Relaxed structures from a DFT study of a free-standing (210) film of 7 cation layers cut from antipolar orthorhombic (Pbca) Hf0.5Zr0.5O2; indexed on a 10.0 × 5.2 × 5.1 Å cell, Hf and Zr in alternate planes, bare

They can include metastable forms, forms that only their symmetry keeps from distorting, and reference structures, such as a clean host or a free molecule. Many lattices were held, and may come from another functional. Learned potentials proposed many of the starting structures, and made any amorphous part.

A film (14 Hf, 56 O and 14 Zr atoms), relaxed in r2SCAN+rVV10:
84
Lattice="5.0634 0 0 0 14.4991 0 0 0 25.8" pbc="T T F"
O 4.028 2.325 6.976
O 3.569 9.575 6.976
Zr 3.623 0.452 7.743
Zr 3.974 7.701 7.743
Hf 3.856 4.093 7.909
O 0.022 5.733 7.86
O 2.628 5.76 7.853
Hf 3.742 11.342 7.909
O 2.512 12.982 7.859
O 4.97 13.011 7.853
O 1.821 1.159 8.062
O 0.712 8.41 8.063
O 2.589 3.565 9.446
O 0.089 3.659 9.395
O 5.009 10.815 9.446
O 2.446 10.909 9.395
O 4.411 0.924 9.473
Zr 1.343 5.479 9.478
O 3.187 8.174 9.473
Zr 1.191 12.729 9.478
Hf 1.278 1.893 9.825
Hf 1.256 9.142 9.826
O 0.646 7.187 10.388
O 1.889 14.437 10.388
O 3.241 5.719 10.647
O 4.357 12.969 10.647
Zr 3.863 3.804 11.258
Zr 3.735 11.054 11.258
Hf 3.765 0.263 11.397
Hf 3.833 7.513 11.397
O 2.55 2.086 11.539
O 5.048 9.335 11.539
O 0.009 1.968 11.626
O 0.69 4.746 11.579
O 2.526 9.217 11.626
O 1.844 11.995 11.579
O 2.501 7.093 13.026
O 0.034 14.343 13.026
O 3.18 4.389 13.083
O 5.04 7.022 13.096
O 4.419 11.638 13.083
O 2.558 14.271 13.096
Zr 1.292 1.608 13.314
Zr 1.243 8.857 13.314
Hf 1.269 5.347 13.424
Hf 1.266 12.597 13.424
O 0.631 3.423 13.963
O 1.904 10.673 13.963
O 3.207 1.911 14.285
O 4.392 9.161 14.285
Zr 3.752 7.188 14.803
Zr 3.847 14.437 14.803
Hf 3.83 3.742 14.968
Hf 3.769 10.991 14.968
O 0.631 1.006 15.24
O 5.05 5.537 15.157
O 1.905 8.256 15.24
O 2.549 12.786 15.157
O 2.524 5.423 15.287
O 0.012 12.673 15.287
O 3.076 0.498 16.64
O 2.537 3.27 16.624
O 4.523 7.747 16.64
O 5.062 10.519 16.624
O 5.042 3.337 16.721
O 2.557 10.586 16.721
Zr 1.266 5.067 17.05
Zr 1.27 12.316 17.05
Hf 1.223 1.626 17.15
Hf 1.313 8.875 17.15
O 1.986 6.93 17.593
O 0.55 14.179 17.593
O 4.541 5.408 18.308
O 3.059 12.658 18.308
Hf 3.776 0.085 18.405
Zr 3.676 3.408 18.38
Hf 3.823 7.334 18.405
Zr 3.923 10.657 18.38
O 4.955 1.798 18.746
O 2.645 9.047 18.746
O 2.504 1.6 18.824
O 2.018 4.431 18.797
O 0.032 8.849 18.824
O 0.519 11.68 18.797

A film (14 Hf, 56 O and 14 Zr atoms), relaxed in r2SCAN+rVV10:
84
Lattice="5.0634 0 0 0 14.4991 0 0 0 25.9" pbc="T T F"
O 3.812 2.318 7.026
O 3.618 9.607 7.022
Zr 4.268 0.457 7.76
Zr 3.993 7.723 7.782
O 0.197 12.863 7.794
O 2.553 5.738 7.905
O 5.017 5.744 7.912
Hf 3.768 4.095 7.963
Hf 3.87 11.361 7.966
O 1.098 1.043 8.053
O 0.731 8.412 8.112
O 2.823 13.15 8.066
O 0.012 3.667 9.443
O 2.519 10.908 9.418
O 2.501 3.527 9.484
Zr 1.284 5.466 9.527
O 3.206 8.174 9.514
O 0.02 10.825 9.519
Zr 1.351 12.737 9.527
O 4.148 1.048 9.591
Hf 1.194 1.874 9.88
Hf 1.29 9.144 9.877
O 0.648 7.193 10.435
O 1.812 14.475 10.477
O 3.214 5.707 10.681
O 4.379 12.995 10.653
Zr 3.813 3.787 11.302
Zr 3.786 11.063 11.296
Hf 3.836 7.501 11.435
Hf 3.73 0.253 11.467
O 2.522 2.097 11.632
O 0.66 4.74 11.628
O 0.004 9.332 11.584
O 1.892 12.013 11.619
O 5.055 1.967 11.672
O 2.549 9.223 11.668
O 3.171 4.397 13.135
O 5.038 7.025 13.138
O 2.499 7.093 13.064
O 4.439 11.643 13.124
O 0.024 14.345 13.081
O 2.546 14.275 13.162
Zr 1.282 1.613 13.364
Zr 1.249 8.859 13.354
Hf 1.259 5.345 13.464
Hf 1.273 12.6 13.475
O 0.624 3.424 14.015
O 1.913 10.676 13.998
O 3.204 1.913 14.344
O 4.397 9.164 14.327
Zr 3.749 7.189 14.844
Zr 3.849 14.444 14.863
Hf 3.822 3.746 15.018
Hf 3.774 10.992 15.014
O 5.046 5.54 15.2
O 2.554 12.784 15.205
O 0.625 1.006 15.3
O 2.518 5.428 15.335
O 1.906 8.26 15.281
O 0.018 12.673 15.332
O 3.067 0.495 16.697
O 2.53 3.272 16.674
O 4.52 7.75 16.681
O 0 10.522 16.668
O 5.035 3.34 16.771
O 2.559 10.588 16.762
Zr 1.261 5.069 17.094
Zr 1.271 12.32 17.099
Hf 1.217 1.629 17.203
Hf 1.311 8.877 17.192
O 1.982 6.933 17.636
O 0.542 14.179 17.646
Zr 3.67 3.413 18.43
O 4.536 5.412 18.353
Hf 3.82 7.337 18.446
Zr 3.923 10.658 18.424
O 3.057 12.658 18.358
Hf 3.771 0.087 18.46
O 4.949 1.801 18.796
O 2.013 4.437 18.843
O 2.642 9.05 18.788
O 0.52 11.678 18.842
O 2.499 1.604 18.878
O 0.03 8.851 18.867

A film (14 Hf, 56 O and 14 Zr atoms), relaxed in r2SCAN+rVV10:
84
Lattice="5.0634 0 0 0 14.4991 0 0 0 26" pbc="T T F"
O 3.948 2.504 7.014
O 3.521 9.525 7.118
Zr 4.572 0.689 7.74
Zr 3.949 7.692 7.912
O 2.247 12.583 7.897
O 0.003 5.77 8.031
O 2.589 5.805 8.026
Hf 3.7 11.291 8.036
O 4.821 13.107 8.016
O 1.31 1.258 8.063
Hf 3.814 4.167 8.08
O 0.688 8.418 8.244
O 4.299 1.047 9.626
O 2.555 3.555 9.603
O 0.058 3.695 9.561
O 2.516 10.823 9.63
O 5.047 10.826 9.592
Zr 1.221 12.646 9.626
Zr 1.313 5.489 9.666
O 3.176 8.15 9.655
Hf 1.264 1.911 10.013
Hf 1.26 9.134 9.994
O 1.869 14.461 10.432
O 0.637 7.182 10.577
O 3.226 5.708 10.811
O 4.34 12.971 10.779
Zr 3.849 3.8 11.42
Zr 3.755 11.042 11.408
Hf 3.741 0.252 11.513
Hf 3.821 7.509 11.569
O 2.551 2.082 11.715
O 0.678 4.74 11.75
O 5.046 9.336 11.701
O 1.839 12.015 11.719
O 0.019 1.965 11.764
O 2.529 9.209 11.819
O 3.169 4.384 13.248
O 2.493 7.08 13.196
O 4.409 11.649 13.245
O 0.018 14.349 13.165
O 2.545 14.272 13.222
O 5.034 7.02 13.267
Zr 1.284 1.605 13.475
Zr 1.24 8.853 13.483
Hf 1.26 5.344 13.595
Hf 1.254 12.598 13.572
O 0.617 3.417 14.122
O 1.891 10.678 14.118
O 3.193 1.907 14.448
O 4.38 9.161 14.446
Zr 3.836 14.435 14.943
Zr 3.745 7.185 14.969
Hf 3.82 3.739 15.131
Hf 3.76 10.994 15.122
O 5.041 5.531 15.323
O 2.537 12.793 15.301
O 0.623 0.997 15.394
O 1.898 8.256 15.405
O 0.002 12.678 15.445
O 2.515 5.421 15.453
O 3.075 0.494 16.791
O 2.529 3.267 16.785
O 4.517 7.746 16.803
O 5.055 10.519 16.779
O 5.036 3.332 16.881
O 2.549 10.589 16.876
Zr 1.258 5.065 17.218
Zr 1.262 12.316 17.202
Hf 1.218 1.621 17.305
Hf 1.305 8.877 17.313
O 1.979 6.93 17.756
O 0.549 14.177 17.753
Zr 3.67 3.402 18.539
O 4.533 5.407 18.468
Zr 3.916 10.66 18.534
O 3.053 12.656 18.461
Hf 3.771 0.081 18.557
Hf 3.817 7.334 18.568
O 4.95 1.794 18.903
O 2.639 9.05 18.904
O 0.514 11.679 18.949
O 2.499 1.596 18.978
O 2.012 4.428 18.959
O 0.025 8.85 18.986
